Relaxed structures from a DFT study of the gas-phase abstraction Ir(acac)(CO)2 + OH → Ir(CH3C(O)CHC(CH2)O)(CO)2 + H2O; acac: acetylacetonate

They can include metastable forms and fragments. Learned potentials proposed many of the starting structures.

The reactants' complex (7 C, 8 H, 1 Ir and 5 O atoms, doublet), relaxed in ωB97X-D3(BJ):
21
pbc="F F F"
Ir 0.052 1.777 -0.561
C -0.098 -0.786 2.911
H -0.839 -0.222 3.497
H -0.25 -1.863 3.056
H 0.9 -0.505 3.283
C -0.195 -0.38 1.464
O -0.143 0.881 1.27
C -0.344 -1.361 0.474
H -0.365 -2.4 0.8
C -0.535 -1.113 -0.893
C -0.779 -2.263 -1.836
H 0.07 -2.323 -2.534
H -1.682 -2.06 -2.431
H -0.886 -3.22 -1.311
O -0.539 0.033 -1.455
C 0.397 3.393 0.3
O 0.619 4.366 0.854
C 0.031 2.607 -2.228
O 0.022 3.085 -3.265
O 1.941 0.867 -0.552
H 2.621 1.485 -0.842
